Relaxed surfaces of Sc6Ga2O (P-3m1)

Miller indices refer to the conventional cell with roughly a = 6.2 Å, c = 5.0 Å. A slab's termination, or an adsorbate's site, needn't be the most stable one. Unless it was free, the lattice is the bulk crystal's, which may come from another functional.

A (20-21) slab (10 Ga, 5 O and 30 Sc atoms, net moment 17.7 μB), relaxed in r2SCAN+rVV10:
45
Lattice="6.1394 0 0 3.0697 11.4285 0 0 0 24.7354" pbc="T T F"
Sc 6.139 4.474 7.316
Sc 4.595 10.463 7.48
Sc 7.684 10.463 7.48
O 6.139 8.901 7.59
Sc 3.07 1.887 7.733
Ga 3.07 4.875 7.706
Sc 4.623 7.338 7.804
Sc 7.656 7.338 7.804
Ga 6.139 1.577 7.972
Sc 1.503 3.561 9.785
Sc 4.637 3.561 9.785
Sc 6.139 9.148 9.827
Ga 3.07 9.223 9.773
O 3.07 2.003 9.956
Sc 1.522 0.438 10.183
Sc 4.617 0.438 10.183
Sc 3.07 6.249 10.201
Ga 6.139 6.176 10.188
Sc 3.07 2.257 12.179
Ga 6.139 2.31 12.185
Sc 4.641 8.026 12.17
Sc 7.638 8.026 12.17
O 3.07 6.481 12.368
Sc 1.499 4.937 12.566
Sc 4.641 4.937 12.566
Sc 3.07 10.706 12.556
Ga 6.139 10.653 12.551
Sc 3.07 6.714 14.534
Ga 6.139 6.787 14.547
Sc 1.547 1.096 14.552
Sc 4.592 1.096 14.552
O 3.07 10.96 14.779
Sc 6.139 3.815 14.908
Ga 3.07 3.74 14.962
Sc 4.637 9.402 14.95
Sc 7.642 9.402 14.95
Ga 6.139 11.385 16.763
Sc 1.517 5.625 16.931
Sc 4.623 5.625 16.931
Ga 3.07 8.088 17.029
Sc 3.07 11.076 17.002
O 6.139 4.061 17.146
Sc 1.544 2.5 17.255
Sc 4.595 2.5 17.255
Sc 6.139 8.489 17.42

A (10-10) slab (4 Ga, 2 O and 12 Sc atoms, net moment 3.8 μB), relaxed in r2SCAN+rVV10:
18
Lattice="5.0582 0 0 0 6.1394 0 0 0 23.8272" pbc="T T F"
Sc 3.821 3.07 7.414
Ga 3.81 0 7.728
Sc 1.254 1.507 8.306
Sc 1.254 4.633 8.306
O 5.051 3.07 9.245
Sc 3.794 1.521 10.177
Sc 3.794 4.618 10.177
Ga 1.276 0 11.025
Sc 1.25 3.07 11.042
Sc 3.808 0 12.786
Ga 3.782 3.07 12.802
Sc 1.264 1.548 13.65
Sc 1.264 4.591 13.65
O 0.007 0 14.582
Sc 3.804 1.563 15.521
Sc 3.804 4.576 15.521
Ga 1.248 3.07 16.1
Sc 1.237 0 16.413

A (02-21) slab (20 Ga, 10 O and 60 Sc atoms, net moment 28.8 μB), relaxed in r2SCAN+rVV10:
90
Lattice="6.1394 0 0 0 22.857 0 0 0 26.6661" pbc="T T F"
O 0 22.441 7.721
Sc 0 20.519 8.081
Sc 3.07 9.146 8.247
Sc 1.555 3.834 8.409
Sc 4.584 3.834 8.409
Sc 1.522 15.243 8.417
Sc 4.617 15.243 8.417
Sc 1.497 0.471 8.687
Sc 4.643 0.471 8.687
Sc 0 6.565 8.686
Ga 0 9.522 8.666
Sc 3.07 17.995 8.68
Ga 3.07 20.899 8.681
Sc 1.559 11.973 8.819
Sc 4.58 11.973 8.819
Ga 3.07 6.312 8.976
Ga 0 17.722 8.982
O 0 4.452 9.791
O 3.07 15.886 9.801
Sc 0 2.411 10.702
Ga 3.07 2.488 10.685
Ga 0 13.922 10.703
Sc 1.497 19.722 10.75
Sc 4.642 19.722 10.75
Sc 1.569 8.285 10.762
Sc 4.57 8.285 10.762
Sc 3.07 13.875 10.759
Sc 1.538 5.14 11.179
Sc 4.602 5.14 11.179
Sc 0 10.943 11.201
Ga 3.07 10.884 11.175
Sc 1.53 16.582 11.181
Sc 4.61 16.582 11.181
Ga 0 22.33 11.23
Sc 3.07 22.38 11.185
O 0 8.939 12.191
O 3.07 20.379 12.182
Sc 1.501 1.336 13.109
Sc 4.639 1.336 13.109
Sc 1.573 12.741 13.117
Sc 4.567 12.741 13.117
Ga 0 18.431 13.145
Sc 0 6.988 13.168
Ga 3.07 7.001 13.153
Sc 3.07 18.437 13.172
Ga 0 3.958 13.513
Sc 3.07 3.97 13.498
Sc 0 15.379 13.494
Ga 3.07 15.385 13.521
Sc 1.497 21.075 13.549
Sc 4.642 21.075 13.549
Sc 1.569 9.623 13.557
Sc 4.57 9.623 13.557
O 3.07 2.02 14.475
O 0 13.436 14.484
Ga 3.07 11.486 15.436
Sc 3.07 0.015 15.465
Ga 0 0.075 15.492
Sc 1.532 5.819 15.488
Sc 4.607 5.819 15.488
Sc 0 11.436 15.481
Sc 1.54 17.234 15.485
Sc 4.599 17.234 15.485
Sc 1.5 2.674 15.904
Sc 4.639 2.674 15.904
Sc 1.572 14.094 15.916
Sc 4.567 14.094 15.916
Sc 0 19.941 15.907
Ga 0 8.471 15.981
Sc 3.07 8.548 15.964
Ga 3.07 19.894 15.963
O 3.07 6.507 16.875
O 0 17.93 16.865
Ga 0 4.647 17.69
Ga 3.07 16.093 17.684
Sc 1.51 21.843 17.847
Sc 4.629 21.843 17.847
Ga 3.07 1.437 18
Sc 3.07 4.394 17.98
Sc 1.573 10.488 17.979
Sc 4.566 10.488 17.979
Ga 0 12.917 17.985
Sc 0 15.821 17.986
Sc 1.548 18.573 18.25
Sc 4.592 18.573 18.25
Sc 1.514 7.125 18.257
Sc 4.625 7.125 18.257
Sc 0 1.813 18.419
Sc 3.07 13.297 18.585
O 3.07 11.375 18.945

A (0001) slab (6 Ga, 3 O and 18 Sc atoms, net moment 7.8 μB), relaxed in r2SCAN+rVV10 with the first 9 atoms held:
27
Lattice="6.1394 0 0 -3.0697 5.3168 0 0 0 28.8114" pbc="T T F"
O 0 0 12.508
Sc 1.563 0.903 13.771
Sc 4.576 0.903 13.771
Ga 0 3.545 13.781
Sc 3.07 3.512 13.771
Sc 0 1.805 16.303
Ga 3.07 1.772 16.293
Sc -1.506 4.414 16.303
Sc 1.506 4.414 16.303
O 0 0 7.659
Sc 1.506 0.869 8.6
Sc 4.634 0.869 8.6
Sc 3.07 3.578 8.6
Ga 0 3.545 8.96
Sc 0 1.795 11.233
Ga 3.07 1.772 11.23
Sc -1.515 4.419 11.233
Sc 1.515 4.419 11.233
O 0 0 17.559
Sc 1.561 0.901 18.839
Sc 4.578 0.901 18.839
Ga 0 3.545 18.847
Sc 3.07 3.514 18.839
Ga 3.07 1.772 21.199
Sc 0 1.804 21.41
Sc -1.507 4.415 21.41
Sc 1.507 4.415 21.41
